Relaxed structures: Fm-3m CaSe(100) on P-3m1 BaMg2Bi2(0001)

8 cells of CaSe(100) on 7 of BaMg2Bi2(0001), with [01-1] along [1-100]; the film is strained by +1.6% and +0.5% in the plane and −0.1% along its normal. The learned potential PET-MAD placed the film on the substrate, for up to three pairs of terminations. DFT then relaxed up to 6 Å on each side of the interface, with the rest of the substrate held and the rest of the film rigid, and the same atoms of each slab alone.

The interface (21 Ba, 42 Bi, 56 Ca, 42 Mg and 56 Se atoms), relaxed in r2SCAN+rVV10:
217
Lattice="0 8.4186 0 -17.0117 -4.2093 0 0 0 56" pbc="T T F"
Mg -14.585 -2.804 6.631
Mg -12.155 1.406 6.631
Mg -7.294 1.406 6.631
Mg -2.434 1.406 6.631
Mg -9.724 5.615 6.631
Mg -4.864 5.615 6.631
Mg -0.003 5.615 6.631
Bi -12.152 -1.402 7.183
Bi -7.291 -1.402 7.183
Bi -14.582 2.807 7.183
Bi -9.722 2.807 7.183
Bi -4.861 2.807 7.183
Bi -0.001 2.807 7.183
Bi -2.431 7.017 7.183
Ba -17.009 -4.205 9.484
Ba -14.579 0.004 9.484
Ba -9.718 0.004 9.484
Ba -4.858 0.004 9.484
Ba -12.149 4.213 9.484
Ba -7.288 4.213 9.484
Ba -2.428 4.213 9.484
Bi -14.582 -2.806 11.687
Bi -12.151 1.403 11.687
Bi -7.291 1.403 11.687
Bi -2.43 1.403 11.687
Bi -9.721 5.612 11.687
Bi -4.861 5.612 11.687
Bi 0 5.612 11.687
Mg -12.151 -1.403 12.619
Mg -7.291 -1.403 12.619
Mg -14.582 2.806 12.619
Mg -9.721 2.806 12.619
Mg -4.861 2.806 12.619
Mg 0 2.806 12.619
Mg -2.43 7.016 12.619
Mg -14.582 -2.806 14.633
Mg -12.151 1.403 14.633
Mg -7.291 1.403 14.633
Mg -2.43 1.403 14.633
Mg -9.721 5.612 14.633
Mg -4.861 5.612 14.633
Mg 0 5.612 14.633
Bi -12.151 -1.403 15.565
Bi -7.291 -1.403 15.565
Bi -14.582 2.806 15.565
Bi -9.721 2.806 15.565
Bi -4.861 2.806 15.565
Bi 0 2.806 15.565
Bi -2.43 7.016 15.565
Ba -14.582 0 17.75
Ba -9.721 0 17.75
Ba -4.861 0 17.75
Ba 0 0 17.75
Ba -12.151 4.209 17.75
Ba -7.291 4.209 17.75
Ba -2.43 4.209 17.75
Bi -14.582 -2.806 19.935
Bi -12.151 1.403 19.935
Bi -7.291 1.403 19.935
Bi -2.43 1.403 19.935
Bi -9.721 5.612 19.935
Bi -4.861 5.612 19.935
Bi 0 5.612 19.935
Mg -12.151 -1.403 20.867
Mg -7.291 -1.403 20.867
Mg -14.582 2.806 20.867
Mg -9.721 2.806 20.867
Mg -4.861 2.806 20.867
Mg 0 2.806 20.867
Mg -2.43 7.016 20.867
Mg -14.582 -2.806 22.881
Mg -12.151 1.403 22.881
Mg -7.291 1.403 22.881
Mg -2.43 1.403 22.881
Mg -9.721 5.612 22.881
Mg -4.861 5.612 22.881
Mg 0 5.612 22.881
Bi -12.151 -1.403 23.813
Bi -7.291 -1.403 23.813
Bi -14.582 2.806 23.813
Bi -9.721 2.806 23.813
Bi -4.861 2.806 23.813
Bi 0 2.806 23.813
Bi -2.43 7.016 23.813
Ba -9.677 -0.01 25.958
Ba -4.838 -0.003 25.951
Ba -12.177 4.206 25.951
Ba -7.338 4.199 25.959
Ba -0.002 8.399 26.006
Ba -14.585 0.033 26.055
Ba -2.43 4.244 26.057
Bi -14.654 -2.798 28.242
Bi -11.897 1.413 28.231
Bi -7.091 1.4 28.221
Bi -2.364 1.412 28.243
Bi -9.926 5.61 28.221
Bi -5.119 5.623 28.232
Bi -0.001 5.69 28.421
Mg -12.332 -1.324 29.038
Mg -7.63 -1.31 29.017
Mg -14.235 2.908 29.033
Mg -9.388 2.899 29.017
Mg -4.686 2.885 29.039
Mg -2.782 7.119 29.034
Mg -0.003 2.878 29.07
Se -8.408 -1.119 31.619
Ca -10.777 1.009 31.592
Ca -6.42 1.018 31.586
Se -12.929 3.114 31.618
Se -8.617 3.09 31.62
Ca -10.605 5.227 31.584
Ca -6.249 5.218 31.593
Se -4.098 7.323 31.618
Ca -14.919 -3.192 31.667
Se -12.759 -1.12 31.671
Ca -15.024 1.004 31.712
Ca -2.107 1.018 31.669
Se -4.266 3.09 31.672
Se -0.008 3.072 31.734
Ca -2.005 5.213 31.713
Se -0.009 7.39 31.809
Se -14.878 -3.179 34.63
Ca -12.755 -1.107 34.611
Ca -8.493 -1.101 34.571
Se -14.895 0.986 34.615
Se -10.649 1.004 34.56
Se -6.39 1.006 34.566
Se -2.148 1.031 34.631
Ca -12.796 3.118 34.575
Ca -8.533 3.108 34.572
Ca -4.272 3.102 34.612
Se -10.636 5.215 34.565
Se -6.377 5.213 34.56
Se -2.131 5.195 34.616
Ca -4.23 7.328 34.575
Ca -0.007 7.344 34.637
Ca -0.007 3.091 34.652
Ca -14.893 -3.203 37.542
Se -12.766 -1.098 37.542
Se -8.513 -1.098 37.542
Ca -14.893 1.007 37.542
Ca -10.64 1.007 37.542
Ca -6.387 1.007 37.542
Ca -2.134 1.007 37.542
Se -12.766 3.111 37.542
Se -8.513 3.111 37.542
Se -4.26 3.111 37.542
Se -0.007 3.111 37.542
Ca -10.64 5.216 37.542
Ca -6.387 5.216 37.542
Ca -2.134 5.216 37.542
Se -4.26 7.321 37.542
Se -0.007 7.321 37.542
Se -14.893 -3.203 40.497
Ca -12.766 -1.098 40.497
Ca -8.513 -1.098 40.497
Se -14.893 1.007 40.497
Se -10.64 1.007 40.497
Se -6.387 1.007 40.497
Se -2.134 1.007 40.497
Ca -12.766 3.111 40.497
Ca -8.513 3.111 40.497
Ca -4.26 3.111 40.497
Ca -0.007 3.111 40.497
Se -10.64 5.216 40.497
Se -6.387 5.216 40.497
Se -2.134 5.216 40.497
Ca -4.26 7.321 40.497
Ca -0.007 7.321 40.497
Ca -14.893 -3.203 43.453
Se -12.766 -1.098 43.453
Se -8.513 -1.098 43.453
Ca -14.893 1.007 43.453
Ca -10.64 1.007 43.453
Ca -6.387 1.007 43.453
Ca -2.134 1.007 43.453
Se -12.766 3.111 43.453
Se -8.513 3.111 43.453
Se -4.26 3.111 43.453
Se -0.007 3.111 43.453
Ca -10.64 5.216 43.453
Ca -6.387 5.216 43.453
Ca -2.134 5.216 43.453
Se -4.26 7.321 43.453
Se -0.007 7.321 43.453
Se -14.894 -3.203 46.381
Ca -12.765 -1.098 46.423
Ca -8.512 -1.098 46.423
Se -14.894 1.006 46.381
Se -10.641 1.006 46.381
Se -6.388 1.006 46.381
Se -2.136 1.006 46.381
Ca -12.765 3.111 46.423
Ca -8.512 3.111 46.423
Ca -4.259 3.111 46.423
Ca -0.006 3.111 46.423
Se -10.641 5.215 46.381
Se -6.388 5.215 46.381
Se -2.136 5.215 46.381
Ca -4.259 7.321 46.423
Ca -0.006 7.321 46.423
Ca -14.892 -3.204 49.266
Ca -14.892 1.006 49.266
Ca -10.639 1.006 49.266
Ca -6.386 1.006 49.266
Ca -2.133 1.006 49.266
Ca -10.639 5.215 49.266
Ca -6.386 5.215 49.266
Ca -2.133 5.215 49.266
Se -12.766 -1.099 49.376
Se -8.513 -1.099 49.376
Se -12.766 3.11 49.376
Se -8.513 3.11 49.376
Se -4.26 3.11 49.376
Se -0.007 3.11 49.376
Se -4.26 7.32 49.376
Se -0.007 7.32 49.376

The strained slab of Fm-3m CaSe(100) alone (56 Ca and 56 Se atoms), relaxed in r2SCAN+rVV10:
112
Lattice="0 8.4186 0 -17.0117 -4.2093 0 0 0 32" pbc="T T F"
Se -12.767 -1.096 7.122
Se -8.516 -1.094 7.123
Se -12.765 3.114 7.121
Se -8.513 3.113 7.123
Se -4.261 3.114 7.122
Se -0.008 3.112 7.122
Se -4.261 7.323 7.121
Se -0.008 7.322 7.121
Ca -14.891 -3.201 7.234
Ca -14.895 1.007 7.233
Ca -10.642 1.007 7.232
Ca -6.388 1.007 7.233
Ca -2.135 1.007 7.234
Ca -10.637 5.217 7.232
Ca -6.385 5.216 7.232
Ca -2.13 5.216 7.233
Se -14.894 -3.201 10.117
Ca -12.767 -1.096 10.075
Ca -8.513 -1.096 10.075
Se -14.895 1.009 10.116
Se -10.642 1.01 10.115
Se -6.388 1.009 10.116
Se -2.135 1.009 10.117
Ca -12.769 3.113 10.075
Ca -8.514 3.113 10.075
Ca -4.26 3.114 10.075
Ca -0.008 3.113 10.073
Se -10.642 5.218 10.115
Se -6.387 5.219 10.115
Se -2.135 5.218 10.116
Ca -4.259 7.322 10.075
Ca -0.008 7.322 10.074
Ca -14.892 -3.2 13.045
Se -12.766 -1.095 13.045
Se -8.513 -1.095 13.045
Ca -14.892 1.01 13.045
Ca -10.639 1.01 13.045
Ca -6.386 1.01 13.045
Ca -2.133 1.01 13.045
Se -12.766 3.114 13.045
Se -8.513 3.114 13.045
Se -4.26 3.114 13.045
Se -0.007 3.114 13.045
Ca -10.639 5.219 13.045
Ca -6.386 5.219 13.045
Ca -2.133 5.219 13.045
Se -4.26 7.324 13.045
Se -0.007 7.324 13.045
Se -14.892 -3.2 16.001
Ca -12.766 -1.095 16.001
Ca -8.513 -1.095 16.001
Se -14.892 1.01 16.001
Se -10.639 1.01 16.001
Se -6.386 1.01 16.001
Se -2.133 1.01 16.001
Ca -12.766 3.114 16.001
Ca -8.513 3.114 16.001
Ca -4.26 3.114 16.001
Ca -0.007 3.114 16.001
Se -10.639 5.219 16.001
Se -6.386 5.219 16.001
Se -2.133 5.219 16.001
Ca -4.26 7.324 16.001
Ca -0.007 7.324 16.001
Ca -14.892 -3.2 18.956
Se -12.766 -1.095 18.956
Se -8.513 -1.095 18.956
Ca -14.892 1.01 18.956
Ca -10.639 1.01 18.956
Ca -6.386 1.01 18.956
Ca -2.133 1.01 18.956
Se -12.766 3.114 18.956
Se -8.513 3.114 18.956
Se -4.26 3.114 18.956
Se -0.007 3.114 18.956
Ca -10.639 5.219 18.956
Ca -6.386 5.219 18.956
Ca -2.133 5.219 18.956
Se -4.26 7.324 18.956
Se -0.007 7.324 18.956
Se -14.894 -3.2 21.884
Ca -12.764 -1.095 21.926
Ca -8.512 -1.095 21.926
Se -14.894 1.009 21.884
Se -10.641 1.009 21.884
Se -6.388 1.009 21.884
Se -2.135 1.009 21.884
Ca -12.764 3.115 21.926
Ca -8.512 3.115 21.926
Ca -4.259 3.115 21.926
Ca -0.006 3.115 21.926
Se -10.641 5.219 21.884
Se -6.388 5.218 21.884
Se -2.135 5.218 21.884
Ca -4.259 7.324 21.926
Ca -0.006 7.324 21.926
Ca -14.891 -3.201 24.769
Ca -14.891 1.009 24.769
Ca -10.638 1.009 24.769
Ca -6.386 1.009 24.769
Ca -2.133 1.009 24.769
Ca -10.638 5.218 24.769
Ca -6.386 5.218 24.769
Ca -2.133 5.218 24.769
Se -12.765 -1.096 24.879
Se -8.512 -1.096 24.879
Se -12.765 3.114 24.879
Se -8.512 3.114 24.879
Se -4.26 3.114 24.879
Se -0.007 3.114 24.879
Se -4.26 7.323 24.879
Se -0.007 7.323 24.879
